Relaxed crystal structures

HoAgSe2 (I41md), relaxed in r2SCAN:
{"group": "I4_1md", "cell": {"a": 5.636, "c": 12.3}, "sites": [["Ag", "4a", 0, 0, 0], ["Ho", "4a", 0, 0, 0.4644], ["Se", "4a", 0, 0, 0.2309], ["Se", "4a", 0, 0, 0.6943]]}

HoAgSe2 (P3m1), relaxed in r2SCAN:
{"group": "P3m1", "cell": {"a": 4.166, "c": 6.942}, "sites": [["Ho", "1a", 0, 0, 0], ["Se", "1b", "1/3", "2/3", 0.2091], ["Se", "1c", "2/3", "1/3", 0.7645], ["Ag", "1b", "1/3", "2/3", 0.5808]]}

HoAgSe2 (R-3m), relaxed in r2SCAN:
{"group": "R-3m", "cell": {"a": 4.182, "c": 23.762}, "sites": [["Ag", "3a", 0, 0, 0], ["Ho", "3b", 0, 0, 0.5], ["Se", "6c", 0, 0, 0.1035]]}

HoAgSe2 (R3m), relaxed in r2SCAN:
{"group": "R3m", "cell": {"a": 4.116, "c": 21.542}, "sites": [["Ho", "3a", 0, 0, 0], ["Ag", "3a", 0, 0, 0.146], ["Se", "3a", 0, 0, 0.2651], ["Se", "3a", 0, 0, 0.7459]]}

HoAgSe2 (I-42d), relaxed in r2SCAN:
{"group": "I-42d", "cell": {"a": 6.107, "c": 12.887}, "sites": [["Ag", "4a", 0, 0, 0], ["Ho", "4b", 0, 0, 0.5], ["Se", "8d", 0.2467, 0.25, 0.125]]}

HoAgSe2 (P2/m), relaxed in r2SCAN:
{"group": "P2/m", "cell": {"a": 7.181, "b": 4.159, "c": 6.974, "beta": 90.66}, "sites": [["Ho", "1a", 0, 0, 0], ["Ho", "1e", 0.5, 0.5, 0], ["Se", "2m", 0.334, 0, 0.2196], ["Se", "2n", 0.8404, 0.5, 0.2251], ["Ag", "2m", 0.3156, 0, 0.5939]]}

HoAgSe2 (P21/c), relaxed in r2SCAN:
{"group": "P2_1/c", "cell": {"a": 7.209, "b": 6.979, "c": 7.425, "beta": 103.01}, "sites": [["Ho", "4e", 0.2983, 0.0495, 0.2074], ["Ag", "4e", 0.1869, 0.5325, 0.1262], ["Se", "4e", 0.0717, 0.3143, 0.3628], ["Se", "4e", 0.572, 0.2572, 0.0024]]}

HoAgSe2 (P-421m), relaxed in r2SCAN:
{"group": "P-42_1m", "cell": {"a": 6.752, "c": 4.242}, "sites": [["Ag", "2a", 0, 0, 0], ["Ho", "2c", 0, 0.5, 0.2132], ["Se", "4e", 0.2983, 0.7983, 0.2789]]}
